Relaxed structures: amorphous SiO2/HfO2 with an oxide layer of 75% Bi and 25% Ge

Each slab has the added oxide between SiO2 below and HfO2 above. Learned potentials melted, quenched and relaxed it. DFT then relaxed only its middle, for up to 12 steps.

A slab (Bi6Ge2Hf24O109Si24), relaxed in r2SCAN:
165
Lattice="10.5 0 0 0 10.5 0 0 0 30" pbc="T T F"
O 8.124 0.929 5.423
O 9.106 3.44 5.623
O 7.974 6.078 5.566
O 7.489 8.835 5.64
O 5.513 0.102 5.736
O 0.269 1.223 5.695
Si 9.298 1.867 6.061
Si 7.098 10.354 6.084
O 2.879 0.58 6.235
O 4.642 2.486 6.327
Si 8.251 4.642 6.345
Si 7.268 7.373 6.32
O 5.643 7.14 6.36
O 6.774 4.021 6.545
O 1.047 9.253 6.499
Si 1.318 0.357 6.615
Si 4.408 0.924 6.619
O 4.247 4.987 6.582
O 2.831 7.26 6.679
Si 5.257 3.793 7.014
Si 4.265 6.544 7.002
Si 1.547 7.996 7.405
O 7.22 0.104 7.696
O 9.171 1.807 7.681
O 9.016 5.047 7.734
O 0.276 7.023 7.688
O 8.074 7.434 7.754
O 4.71 0.629 8.209
O 1.049 0.831 8.152
Si 9.333 6.546 8.308
O 5.75 8.758 8.513
O 5.366 3.629 8.626
O 4.401 6.579 8.624
Si 6.03 10.327 8.75
Si 10.263 1.562 8.833
O 2.059 8.61 8.813
O 2.837 3.448 9.186
O 0.247 3.03 9.363
Si 5.313 7.566 9.409
Si 4.343 3.449 9.886
O 9.394 6.439 9.892
O 9.594 0.768 10.028
Si 1.563 3.438 10.192
Si 1.962 8.927 10.407
O 6.231 10.328 10.368
O 4.374 1.984 10.647
O 8.421 9.071 10.682
O 2.945 10.197 10.67
O 1.584 4.922 10.845
O 6.007 7.658 10.784
O 0.497 9.275 10.923
O 4.659 4.607 10.958
O 2.476 7.524 11.104
O 1.838 2.192 11.235
Si 6.914 9.08 11.215
Si 9.617 10.107 11.172
Si 3.135 1.186 11.348
Si 9.381 5.983 11.482
O 9.346 4.436 11.777
Si 1.721 6.227 11.8
O 0.215 6.69 12.149
O 8.143 6.793 12.116
O 9.366 0.171 12.62
O 6.842 3.141 12.637
O 6.739 8.89 12.789
O 3.405 0.898 12.894
Bi 8.818 2.626 13.046
Bi 5.323 4.43 13.048
O 2.514 5.846 13.162
Si 7.347 7.436 13.359
O 6.222 6.376 13.8
Ge 3.277 1.277 14.583
O 8.341 7.816 14.576
Si 2.061 5.706 14.737
O 4.022 2.841 14.867
O 8.445 2.625 15.137
O 1.008 4.534 15.101
Bi 10.182 8.697 15.078
O 1.662 1.298 15.229
O 1.102 6.973 15.224
O 4.065 10.491 15.417
O 3.396 5.503 15.633
O 7.08 0.585 16.072
O 8.555 5.403 16.149
Si 8.258 1.63 16.388
Hf 10.378 5.546 16.521
Bi 6.8 6.55 16.482
O 9.635 0.723 16.615
Hf 4.061 3.845 16.626
Hf 5.363 0.119 16.862
O 9.839 7.751 16.898
Hf 0.863 1.775 16.971
O 5.857 4.625 17.013
O 10.272 3.397 17.193
O 5.817 8.716 17.152
O 5.086 2.171 17.463
O 2.433 3.131 17.675
O 7.911 2.368 17.863
O 0.238 5.465 18.526
O 1.024 0.589 18.584
O 7.173 7.051 18.595
Hf 6.252 3.361 18.706
Bi 9.607 9.102 18.744
O 4.607 10.239 18.772
O 4.224 4.353 18.951
O 7.831 4.626 19.039
O 7.659 9.889 18.995
Hf 9.567 3.653 19.075
Hf 5.778 8.501 19.192
O 4.122 7.356 19.267
Ge 2.627 3.581 19.471
O 0.927 3.097 19.823
O 6.125 1.896 20.138
O 9.279 7.516 20.214
O 9.268 2.052 20.261
O 3.053 2.137 20.362
Hf 7.743 6.14 20.397
Bi 0.682 6.468 20.387
Hf 4.331 0.633 20.492
Hf 7.777 0.724 20.495
Hf 0.914 1.086 20.494
Hf 4.511 5.903 20.485
O 2.622 4.893 20.825
O 6.103 4.668 20.857
O 9.634 4.969 20.904
O 6.112 7.235 20.867
O 9.74 10.188 20.887
O 6.022 9.938 20.989
O 2.528 10.2 20.965
O 0.841 0.709 22.6
O 4.341 0.716 22.596
O 7.841 0.717 22.598
O 0.845 5.959 22.603
O 4.342 5.968 22.601
O 7.841 5.969 22.604
O 0.843 3.433 22.794
O 4.342 3.442 22.797
O 7.845 3.443 22.791
O 0.842 8.683 22.785
O 4.343 8.69 22.799
O 7.841 8.69 22.797
Hf 2.592 4.555 23.086
Hf 6.093 4.559 23.082
Hf 9.595 4.557 23.085
Hf 2.591 9.803 23.078
Hf 6.091 9.807 23.084
Hf 9.593 9.806 23.079
Hf 0.841 1.966 24.185
Hf 4.341 1.968 24.182
Hf 7.842 1.972 24.181
Hf 0.842 7.221 24.183
Hf 4.341 7.219 24.187
Hf 7.841 7.222 24.188
O 2.59 0.674 24.55
O 6.089 0.678 24.553
O 9.591 0.676 24.552
O 2.59 3.115 24.614
O 6.094 3.119 24.606
O 9.592 3.118 24.611
O 2.595 5.926 24.558
O 6.09 5.928 24.556
O 9.592 5.928 24.556
O 2.587 8.368 24.609
O 6.092 8.37 24.615
O 9.595 8.37 24.608

A slab (Bi6Ge2Hf24O109Si24), relaxed in r2SCAN:
165
Lattice="10.5 0 0 0 10.5 0 0 0 30" pbc="T T F"
O 7.371 4.934 5.511
O 4.651 5.591 5.483
O 2.756 3.813 5.719
O 6.246 7.569 5.698
O 1.428 1.684 5.758
O 9.384 2.866 5.753
O 9.777 0.232 6.023
Si 6.162 5.963 6
O 4.251 1.66 6.185
Si 10.389 1.69 6.327
Si 8.045 3.649 6.339
Si 3.29 5.213 6.302
O 2.093 6.323 6.314
O 6.211 10.37 6.324
Si 2.782 2.344 6.407
O 6.855 2.518 6.363
O 8.3 8.687 6.471
Si 6.706 8.83 6.644
O 0.492 8.458 6.661
Si 5.757 1.38 6.798
Si 9.676 9.382 6.906
Si 1.117 7.121 7.353
O 6.214 5.723 7.606
O 8.59 4.231 7.779
O 3.717 4.89 7.832
O 10.267 6.33 7.838
O 10.495 1.789 7.958
O 2.528 2.356 8.026
O 6.161 8.542 8.141
O 5.701 1.542 8.411
O 9.468 9.701 8.477
O 0.676 4.146 8.643
Si 9.78 4.975 8.605
Si 5.046 5.304 8.637
O 2.06 7.514 8.624
Si 1.121 2.605 8.8
O 3.92 9.186 9.246
O 5.686 4.045 9.438
Si 5.233 8.22 9.393
O 4.765 6.643 9.496
Si 5.517 2.448 9.749
Si 2.431 8.698 9.654
O 1.302 9.861 9.694
Si 10.193 9.559 9.933
O 9.204 5.216 10.068
O 1.155 2.263 10.378
O 10.172 8.064 10.543
O 4.139 2.496 10.646
O 6.077 8.448 10.72
O 6.582 1.775 10.769
Bi 8.429 6.92 10.925
O 9.429 0.017 11.001
O 2.689 8.13 11.158
Si 1.072 2.586 11.971
Si 4.022 2.904 12.228
Si 6.363 1.175 12.282
O 0.53 4.071 12.258
Si 9.346 0.547 12.545
O 5.65 10.264 12.497
O 4.107 4.486 12.645
O 6.526 6.58 12.58
Si 2.182 7.744 12.619
Hf 5.436 8.278 12.637
O 0.033 1.615 12.705
O 2.542 2.382 12.656
O 9.185 5.963 12.738
O 1.381 6.371 12.698
O 7.886 1.193 12.864
O 5.332 2.265 12.989
Si 0.159 5.375 13.139
O 3.652 7.398 13.345
O 1.461 8.936 13.359
Bi 7.163 4.971 13.711
O 9.602 9.905 13.659
Bi 3.55 5.437 14.42
O 6.087 8.358 14.469
Si 0.391 9.379 14.526
O 0.217 5.189 14.722
O 5.475 5.211 15.17
O 1.132 0.105 15.299
O 3.868 10.053 15.459
O 7.959 5.688 15.564
O 0.01 8.236 15.557
Ge 5.209 8.956 15.816
Ge 2.482 0.088 16.428
O 10.122 3.122 16.377
Hf 9.676 4.989 16.477
O 6.447 9.873 16.619
O 4.691 7.491 16.672
O 2.259 1.726 17.008
Hf 6.505 5.767 17.127
Bi 9.394 8.518 17.509
Bi 3.014 3.785 17.714
O 10.415 6.304 17.741
Hf 0.138 1.892 17.823
O 2.53 9.538 17.842
O 0.053 10.382 17.947
O 8.052 4.707 17.966
O 5.185 4.707 18.181
O 2.6 6.104 18.19
O 7.197 7.243 18.215
Si 6.26 10.246 18.183
O 5.429 1.109 18.375
Hf 3.604 7.847 18.505
O 8.864 2.237 18.697
O 1.069 3.848 18.68
O 7.762 10.137 18.801
O 5.28 9.132 18.917
O 10.37 8.196 19.424
Hf 0.976 6.443 19.539
O 1.201 1.516 19.576
O 3.757 3.013 19.657
O 4.8 6.799 19.734
Hf 1.139 9.907 19.759
Hf 8.257 4.067 19.926
O 2.242 8.071 19.956
Hf 4.705 1.249 20.249
Hf 4.743 4.833 20.186
Bi 6.641 7.787 20.194
Hf 8.259 1.088 20.271
O 6.781 2.802 20.309
O 10.15 5.243 20.605
O 3.09 0.161 20.688
Hf 1.039 3.195 20.659
O 6.693 5.387 20.693
O 9.916 0.011 20.782
O 6.403 0.235 20.835
O 2.748 5.093 20.764
O 9.652 2.828 20.871
O 1.217 1.504 22.407
O 4.712 1.502 22.401
O 8.221 1.506 22.399
O 1.218 6.752 22.403
O 4.715 6.753 22.403
O 8.218 6.756 22.401
O 1.216 4.23 22.597
O 4.713 4.232 22.592
O 8.214 4.234 22.594
O 1.218 9.479 22.595
O 4.714 9.482 22.599
O 8.217 9.485 22.595
Hf 2.965 0.1 22.892
Hf 6.465 0.099 22.886
Hf 9.969 0.102 22.888
Hf 2.964 5.351 22.888
Hf 6.464 5.351 22.887
Hf 9.965 5.35 22.887
Hf 1.215 2.766 23.989
Hf 4.713 2.765 23.982
Hf 8.215 2.764 23.982
Hf 1.216 8.015 23.986
Hf 4.715 8.014 23.987
Hf 8.216 8.017 23.983
O 2.966 1.477 24.361
O 6.466 1.475 24.352
O 9.965 1.476 24.358
O 2.965 3.918 24.414
O 6.462 3.915 24.408
O 9.963 3.917 24.412
O 2.965 6.726 24.358
O 6.467 6.726 24.355
O 9.966 6.727 24.355
O 2.964 9.167 24.419
O 6.466 9.167 24.412
O 9.966 9.169 24.413

A slab (Bi6Ge2Hf24O109Si24), relaxed in r2SCAN:
165
Lattice="10.5 0 0 0 10.5 0 0 0 30" pbc="T T F"
O 0.847 8.879 5.34
O 0.932 1.259 5.556
O 0.265 6.257 5.667
O 2.784 7.264 5.682
Si 1.23 7.497 6.11
Si 0.783 10.255 6.191
O 1.045 3.868 6.261
O 8.918 4.305 6.329
O 5.348 8.243 6.292
O 4.71 5.647 6.42
Si 4.135 7.156 6.539
Si 10.377 4.962 6.574
Si 1.398 2.364 6.684
O 9.794 10.191 6.787
O 8.168 1.87 6.91
O 2.973 2.084 6.986
O 4.761 0.127 7.076
O 6.418 3.913 7.107
O 2.071 10.156 7.209
Si 7.937 3.423 7.284
O 7.31 9.97 7.292
Si 5.804 9.42 7.36
Si 8.584 0.428 7.534
Si 3.33 0.616 7.616
Si 5.347 4.935 7.736
O 1.03 7.616 7.74
O 0.608 2.029 8.066
O 10.328 5.417 8.136
O 3.703 7.353 8.098
O 4.253 4.157 8.645
O 5.888 6.121 8.758
O 8.192 3.64 8.857
Si 0.256 6.779 8.905
O 5.713 8.797 8.864
O 9.165 0.664 9.056
O 3.46 0.611 9.223
Si 4.938 7.411 9.154
Si 10.472 1.548 9.47
O 9.406 7.477 9.471
O 1.377 6.668 10.115
Si 3.947 3.784 10.19
O 1.056 0.711 10.326
O 10.172 2.882 10.334
Si 8.867 3.83 10.32
Si 2.636 1.047 10.521
O 2.86 2.647 10.514
O 4.066 7.394 10.571
O 5.391 3.492 10.818
O 9.215 5.342 10.813
Si 8.666 6.899 10.815
O 7.059 6.879 10.944
O 3.293 5.028 10.95
Si 2.713 6.511 11.018
O 7.905 3.213 11.442
O 3.233 0.261 11.776
Si 6.415 3.237 12.033
O 9.199 7.861 12.026
O 6.146 1.737 12.534
O 2.416 6.699 12.614
Bi 5.844 6.463 12.661
O 7.482 9.877 12.794
O 6.296 4.416 13.14
Si 8.327 8.549 13.231
Ge 3.468 0.418 13.498
Si 6.518 0.506 13.493
O 3.38 2.165 13.785
O 7.339 7.366 13.785
O 5.088 10.296 13.861
Si 2.443 6.215 14.18
O 2.363 9.907 14.317
O 2.132 4.628 14.43
O 9.283 8.883 14.495
O 3.972 6.498 14.729
O 7.21 1.12 14.821
Ge 2.461 2.975 15.065
O 1.49 7.187 15.07
O 0.987 2.115 15.337
Bi 9.494 2.684 15.477
Bi 9.67 7.069 15.555
O 6.05 6.857 16.245
Si 4.478 6.598 16.286
Bi 1.977 9.116 16.272
O 3.465 2.701 16.483
Bi 5.577 3.101 16.486
Bi 7.319 10.28 16.591
O 9.86 4.298 16.735
O 9.042 1.141 16.925
O 4.256 5.168 17.034
O 3.757 7.853 17.045
O 0.026 8.328 16.978
O 8.129 7.709 17.1
O 5.613 1.063 17.192
O 7.353 4.917 17.355
Si 7.041 6.509 17.561
Hf 9.132 4.531 18.574
O 3.009 9.922 18.65
O 7.97 2.783 18.714
O 5.215 3.041 18.733
O 8.145 9.946 18.749
O 0.2 6.37 18.792
O 5.828 6.665 18.797
Hf 4.361 0.992 18.941
Hf 9.511 8.176 18.864
O 0.198 10.03 18.89
O 0.006 2.898 18.953
O 8.252 6.418 18.985
O 5.51 9.794 18.991
Hf 9.312 1.179 19.092
Hf 4.246 4.89 19.087
O 3.084 6.484 19.222
Hf 4.078 8.244 19.237
O 2.635 4.122 19.776
O 2.585 1.385 20.054
Hf 6.769 2.932 20.338
Hf 1.556 10.089 20.31
Hf 1.355 6.484 20.36
Hf 1.265 2.944 20.479
O 7.868 4.582 20.522
Hf 6.866 9.875 20.49
O 7.845 1.181 20.596
Hf 6.988 6.434 20.628
O 7.926 8.221 20.556
O 2.533 8.351 20.577
O 5.313 1.228 20.719
O 0.068 8.12 20.727
O 5.372 4.792 20.784
O 0.105 1.151 20.854
O 0.289 4.747 20.899
O 5.37 8.119 20.877
O 3.585 2.954 22.447
O 8.832 2.952 22.443
O 3.58 6.446 22.449
O 3.583 9.945 22.45
O 8.832 9.943 22.448
O 8.829 6.446 22.45
O 0.858 2.949 22.643
O 6.109 2.947 22.639
O 6.106 6.446 22.646
O 0.857 9.945 22.646
O 6.107 9.946 22.643
O 0.855 6.448 22.652
Hf 4.995 1.197 22.932
Hf 10.246 1.197 22.93
Hf 4.992 4.696 22.931
Hf 10.242 4.697 22.936
Hf 4.992 8.195 22.933
Hf 10.243 8.197 22.939
Hf 2.33 2.948 24.031
Hf 7.58 2.948 24.027
Hf 2.329 6.446 24.035
Hf 7.577 6.445 24.034
Hf 2.328 9.945 24.034
Hf 7.578 9.945 24.031
O 3.623 1.199 24.402
O 8.871 1.199 24.397
O 3.621 4.696 24.405
O 8.871 4.696 24.407
O 3.62 8.196 24.404
O 8.87 8.197 24.409
O 1.183 1.198 24.457
O 6.432 1.199 24.457
O 1.18 4.695 24.463
O 6.43 4.696 24.456
O 1.18 8.199 24.466
O 6.429 8.197 24.459
